Relaxed point defects in Pr2CO2N2 (P-3m1)

Each is one defect in a periodic cell, named by the atoms that it adds and removes. Nearby atoms may have rearranged, and its site needn't be the most stable one. Unless it was free, the lattice is the bulk crystal's, which may come from another functional.

C in place of one O atom (C10N18O17Pr18, charge -1, atomic moments summing to 0.6 μB), loosely relaxed in r2SCAN:
63
Lattice="5.9237 -3.4201 -8.3871 0 6.8401 -8.3871 5.9237 3.4201 8.3871" pbc="T T T"
C 5.924 3.412 -16.742
N 5.928 3.404 -15.511
O 3.884 4.529 -13.454
O 7.961 4.523 -13.458
O 5.928 1.137 -13.418
Pr 7.937 4.54 -11.054
Pr 5.917 1.15 -11.036
Pr 3.906 4.526 -11.044
N 5.921 3.368 -9.585
C 3.942 0.002 -8.355
C 7.904 0.004 -8.355
C 5.925 3.404 -8.355
C 3.937 6.847 -8.355
C 7.911 6.848 -8.354
N 3.939 0.008 -7.123
N 7.917 0.01 -7.124
N 1.97 3.414 -7.119
N 5.928 3.442 -7.123
N 9.886 3.414 -7.117
N 3.972 6.829 -7.123
N 7.883 6.831 -7.122
Pr 3.947 2.287 -5.687
Pr 7.897 2.287 -5.685
Pr 1.974 5.698 -5.692
Pr 5.926 5.699 -5.704
Pr 9.872 5.695 -5.691
Pr 5.928 -1.144 -5.641
O 5.925 1.21 -5.071
O 1.972 1.139 -5.04
O 9.876 1.144 -5.037
O 3.95 4.565 -5.049
O 7.893 4.563 -5.048
O 5.929 7.976 -5.05
C 5.921 -1.141 -3.301
O 3.925 2.298 -3.309
O 7.922 2.307 -3.306
O 1.98 5.661 -3.311
O 5.926 5.696 -3.327
O 9.862 5.664 -3.309
Pr 1.982 1.135 -2.657
Pr 9.863 1.133 -2.652
Pr 5.926 1.184 -2.671
Pr 3.955 4.562 -2.656
Pr 7.897 4.565 -2.662
Pr 5.923 7.974 -2.658
N 3.903 0.023 -1.198
N 7.938 0.025 -1.197
N 1.969 3.419 -1.201
N 9.867 3.419 -1.2
N 5.923 3.493 -1.193
N 4.01 6.8 -1.192
N 7.83 6.799 -1.193
C 5.926 3.463 0.036
C 3.988 6.816 0.038
C 7.861 6.816 0.036
N 5.93 3.429 1.268
Pr 3.954 2.277 2.702
Pr 7.891 2.281 2.695
Pr 5.923 5.705 2.709
O 3.984 2.289 5.077
O 7.871 2.288 5.075
O 5.925 5.699 5.094
N 5.92 3.419 7.186
